Relaxed structures from a DFT study of SiHI adsorbed on Si-terminated TiSi(210) (axes b < c < a)

They can include metastable forms and reference structures, such as a clean host or a free molecule. Learned potentials proposed many of the starting structures, and made any amorphous part.

A slab (HISi33Ti32), relaxed in rev-vdW-DF2 with the first 36 atoms held:
67
Lattice="10.9641 0 0 -4.5495 8.8918 0 0 0 25" pbc="T T F"
Si -0.157 1.901 6
Si 4.657 3.206 6
Si -2.432 6.347 6
Si 2.382 7.652 6
Ti 2.087 3.151 6.142
Ti 6.984 4.295 6.142
Ti -0.188 7.597 6.142
Ti 4.709 8.741 6.142
Ti 1.447 0.019 6.636
Ti 6.344 1.162 6.636
Ti -0.828 4.465 6.636
Ti 4.069 5.608 6.636
Si 3.774 1.107 6.778
Si 8.588 2.413 6.778
Si 1.499 5.553 6.778
Si 6.313 6.859 6.778
Si 8.401 0.67 8.426
Si 2.251 1.975 8.426
Si 6.126 5.116 8.426
Si -0.024 6.421 8.426
Ti -0.319 1.92 8.568
Ti 4.578 3.064 8.568
Ti -2.594 6.366 8.568
Ti 2.303 7.51 8.568
Ti 7.73 3.234 9.062
Ti 1.663 4.377 9.062
Ti 5.455 7.68 9.062
Ti -0.612 8.823 9.062
Si 6.182 1.181 9.204
Si -0.907 4.322 9.204
Si 3.907 5.627 9.204
Si -3.182 8.768 9.204
Si -0.155 0.744 10.852
Si 3.72 3.885 10.852
Si -2.43 5.19 10.852
Si 1.445 8.331 10.852
Ti 8.231 0.693 11.042
Ti 2.171 1.829 11.034
Ti 5.957 5.151 11.027
Ti -0.11 6.269 11.043
Ti 5.322 2.003 11.503
Ti -0.739 3.132 11.497
Ti 3.05 6.449 11.507
Ti -3.023 7.583 11.521
Si 7.625 3.139 11.622
Si 1.518 4.355 11.629
Si -0.757 8.801 11.615
Si 5.349 7.575 11.675
Ti -0.257 0.691 13.343
Ti 3.589 3.926 13.349
Ti -2.485 5.069 13.369
Ti 1.312 8.384 13.351
Si 1.309 2.741 13.518
Si 6.167 3.933 13.451
Si -0.971 7.202 13.507
Si 3.894 8.373 13.528
Ti 2.984 0.88 13.755
Ti 7.873 1.911 13.769
Ti 0.647 5.284 13.777
Ti 5.607 6.372 13.95
Si 5.265 1.872 14.193
Si -0.926 3.179 14.178
Si 2.923 6.299 14.159
Si -3.202 7.814 14.171
Si -2.9 5.886 15.664
I 5.624 5.838 16.748
H -2.3 6.628 16.828

A slab (HISi33Ti32), relaxed in rev-vdW-DF2 with the first 36 atoms held:
67
Lattice="10.9641 0 0 -4.5495 8.8918 0 0 0 25" pbc="T T F"
Si -0.157 1.901 6
Si 4.657 3.206 6
Si -2.432 6.347 6
Si 2.382 7.652 6
Ti 2.087 3.151 6.142
Ti 6.984 4.295 6.142
Ti -0.188 7.597 6.142
Ti 4.709 8.741 6.142
Ti 1.447 0.019 6.636
Ti 6.344 1.162 6.636
Ti -0.828 4.465 6.636
Ti 4.069 5.608 6.636
Si 3.774 1.107 6.778
Si 8.588 2.413 6.778
Si 1.499 5.553 6.778
Si 6.313 6.859 6.778
Si 8.401 0.67 8.426
Si 2.251 1.975 8.426
Si 6.126 5.116 8.426
Si -0.024 6.421 8.426
Ti -0.319 1.92 8.568
Ti 4.578 3.064 8.568
Ti -2.594 6.366 8.568
Ti 2.303 7.51 8.568
Ti 7.73 3.234 9.062
Ti 1.663 4.377 9.062
Ti 5.455 7.68 9.062
Ti -0.612 8.823 9.062
Si 6.182 1.181 9.204
Si -0.907 4.322 9.204
Si 3.907 5.627 9.204
Si -3.182 8.768 9.204
Si -0.155 0.744 10.852
Si 3.72 3.885 10.852
Si -2.43 5.19 10.852
Si 1.445 8.331 10.852
Ti 8.232 0.692 11.03
Ti 2.187 1.815 11.021
Ti 5.954 5.135 11.034
Ti -0.109 6.277 11.043
Ti 5.322 1.997 11.501
Ti -0.747 3.149 11.499
Ti 3.043 6.451 11.501
Ti -3.018 7.587 11.507
Si 7.624 3.129 11.619
Si 1.524 4.366 11.63
Si 5.346 7.576 11.62
Si -0.759 8.803 11.685
Ti -0.222 0.595 13.351
Si 1.276 2.659 13.362
Ti 3.603 3.891 13.382
Ti -2.47 5.048 13.35
Ti 1.33 8.33 13.356
Si 6.199 3.891 13.51
Si -0.965 7.156 13.545
Si 3.908 8.358 13.513
Ti 7.868 1.885 13.759
Ti 0.664 5.23 13.832
Ti 5.57 6.326 13.76
Ti 2.91 0.815 13.961
Si 5.278 1.792 14.152
Si -0.938 3.136 14.184
Si 2.944 6.301 14.162
Si -3.225 7.561 14.166
H 3.636 3.81 15.342
Si 2.064 3.892 15.504
I 2.198 1.408 16.643

A slab (HISi33Ti32), relaxed in rev-vdW-DF2 with the first 36 atoms held:
67
Lattice="10.9641 0 0 -4.5495 8.8918 0 0 0 25" pbc="T T F"
Si -0.157 1.901 6
Si 4.657 3.206 6
Si -2.432 6.347 6
Si 2.382 7.652 6
Ti 2.087 3.151 6.142
Ti 6.984 4.295 6.142
Ti -0.188 7.597 6.142
Ti 4.709 8.741 6.142
Ti 1.447 0.019 6.636
Ti 6.344 1.162 6.636
Ti -0.828 4.465 6.636
Ti 4.069 5.608 6.636
Si 3.774 1.107 6.778
Si 8.588 2.413 6.778
Si 1.499 5.553 6.778
Si 6.313 6.859 6.778
Si 8.401 0.67 8.426
Si 2.251 1.975 8.426
Si 6.126 5.116 8.426
Si -0.024 6.421 8.426
Ti -0.319 1.92 8.568
Ti 4.578 3.064 8.568
Ti -2.594 6.366 8.568
Ti 2.303 7.51 8.568
Ti 7.73 3.234 9.062
Ti 1.663 4.377 9.062
Ti 5.455 7.68 9.062
Ti -0.612 8.823 9.062
Si 6.182 1.181 9.204
Si -0.907 4.322 9.204
Si 3.907 5.627 9.204
Si -3.182 8.768 9.204
Si -0.155 0.744 10.852
Si 3.72 3.885 10.852
Si -2.43 5.19 10.852
Si 1.445 8.331 10.852
Ti 8.224 0.702 11.03
Ti 2.171 1.825 11.038
Ti 5.957 5.142 11.046
Ti -0.102 6.27 11.032
Ti 5.329 1.998 11.514
Ti -0.746 3.142 11.503
Ti 3.048 6.444 11.501
Ti -3.029 7.589 11.51
Si 1.517 4.351 11.616
Si 5.344 7.586 11.62
Si -0.762 8.794 11.621
Si 7.633 3.128 11.678
Ti 3.579 3.967 13.345
Ti -0.204 0.635 13.351
Ti -2.483 5.101 13.356
Ti 1.304 8.363 13.369
Si 1.31 2.741 13.517
Si 6.194 3.969 13.522
Si -0.979 7.177 13.515
Si 3.907 8.373 13.46
Ti 2.907 0.82 13.762
Ti 0.671 5.282 13.762
Ti 5.582 6.376 13.776
Ti 7.852 1.908 13.958
Si 5.13 1.954 14.123
Si -0.921 3.227 14.154
Si 2.975 6.3 14.171
Si -3.211 7.631 14.199
Si 5.878 0.295 15.685
I 8.081 1.382 16.76
H 5.032 0.636 16.885

A slab (HISi33Ti32), relaxed in rev-vdW-DF2 with the first 36 atoms held:
67
Lattice="10.9641 0 0 -4.5495 8.8918 0 0 0 25" pbc="T T F"
Si -0.157 1.901 6
Si 4.657 3.206 6
Si -2.432 6.347 6
Si 2.382 7.652 6
Ti 2.087 3.151 6.142
Ti 6.984 4.295 6.142
Ti -0.188 7.597 6.142
Ti 4.709 8.741 6.142
Ti 1.447 0.019 6.636
Ti 6.344 1.162 6.636
Ti -0.828 4.465 6.636
Ti 4.069 5.608 6.636
Si 3.774 1.107 6.778
Si 8.588 2.413 6.778
Si 1.499 5.553 6.778
Si 6.313 6.859 6.778
Si 8.401 0.67 8.426
Si 2.251 1.975 8.426
Si 6.126 5.116 8.426
Si -0.024 6.421 8.426
Ti -0.319 1.92 8.568
Ti 4.578 3.064 8.568
Ti -2.594 6.366 8.568
Ti 2.303 7.51 8.568
Ti 7.73 3.234 9.062
Ti 1.663 4.377 9.062
Ti 5.455 7.68 9.062
Ti -0.612 8.823 9.062
Si 6.182 1.181 9.204
Si -0.907 4.322 9.204
Si 3.907 5.627 9.204
Si -3.182 8.768 9.204
Si -0.155 0.744 10.852
Si 3.72 3.885 10.852
Si -2.43 5.19 10.852
Si 1.445 8.331 10.852
Ti 8.232 0.688 11.032
Ti 2.166 1.83 11.044
Ti 5.958 5.135 11.029
Ti -0.09 6.262 11.03
Ti 5.317 2.006 11.501
Ti -0.739 3.14 11.507
Ti 3.047 6.44 11.503
Ti -3.026 7.591 11.489
Si 7.625 3.129 11.62
Si 5.348 7.572 11.617
Si -0.757 8.813 11.635
Si 1.518 4.355 11.689
Ti -0.19 0.597 13.349
Ti 3.61 3.881 13.363
Ti -2.486 5.041 13.355
Si -0.993 7.123 13.384
Ti 1.334 8.344 13.353
Si 1.321 2.7 13.55
Si 6.19 3.906 13.515
Si 3.928 8.336 13.509
Ti 7.862 1.881 13.759
Ti 5.588 6.323 13.757
Ti 2.944 0.768 13.858
Ti 0.635 5.26 13.958
Si 5.237 1.839 14.156
Si -0.938 3.109 14.168
Si 2.993 6.246 14.161
Si -3.219 7.57 14.158
Si 0.223 8.241 15.516
H 3.386 0.065 15.798
I -0.194 5.794 16.66

A slab (HISi33Ti32), relaxed in rev-vdW-DF2 with the first 36 atoms held:
67
Lattice="10.9641 0 0 -4.5495 8.8918 0 0 0 25" pbc="T T F"
Si -0.157 1.901 6
Si 4.657 3.206 6
Si -2.432 6.347 6
Si 2.382 7.652 6
Ti 2.087 3.151 6.142
Ti 6.984 4.295 6.142
Ti -0.188 7.597 6.142
Ti 4.709 8.741 6.142
Ti 1.447 0.019 6.636
Ti 6.344 1.162 6.636
Ti -0.828 4.465 6.636
Ti 4.069 5.608 6.636
Si 3.774 1.107 6.778
Si 8.588 2.413 6.778
Si 1.499 5.553 6.778
Si 6.313 6.859 6.778
Si 8.401 0.67 8.426
Si 2.251 1.975 8.426
Si 6.126 5.116 8.426
Si -0.024 6.421 8.426
Ti -0.319 1.92 8.568
Ti 4.578 3.064 8.568
Ti -2.594 6.366 8.568
Ti 2.303 7.51 8.568
Ti 7.73 3.234 9.062
Ti 1.663 4.377 9.062
Ti 5.455 7.68 9.062
Ti -0.612 8.823 9.062
Si 6.182 1.181 9.204
Si -0.907 4.322 9.204
Si 3.907 5.627 9.204
Si -3.182 8.768 9.204
Si -0.155 0.744 10.852
Si 3.72 3.885 10.852
Si -2.43 5.19 10.852
Si 1.445 8.331 10.852
Ti 2.17 1.828 11.034
Ti 5.956 5.138 11.043
Ti -0.105 6.275 11.027
Ti 8.234 0.706 11.05
Ti 5.323 2.011 11.516
Ti -0.749 3.147 11.502
Ti 3.043 6.438 11.476
Ti -3.013 7.581 11.499
Si 1.514 4.351 11.618
Si -0.758 8.804 11.618
Si 7.622 3.14 11.667
Si 5.367 7.564 11.661
Ti -0.189 0.65 13.345
Ti 1.303 8.384 13.35
Ti 3.586 3.949 13.351
Ti -2.491 5.102 13.356
Si 3.865 8.38 13.406
Si 1.32 2.752 13.515
Si 6.172 3.955 13.546
Si -0.961 7.183 13.505
Ti 2.946 0.837 13.771
Ti 0.652 5.283 13.759
Ti 7.866 1.898 13.883
Ti 5.572 6.404 13.952
Si 2.902 6.316 14.126
Si 5.221 1.869 14.198
Si -0.932 3.23 14.16
Si -3.175 7.639 14.171
Si 9.678 0.55 15.514
H 8.238 1.11 15.834
I 4.995 6.959 16.748
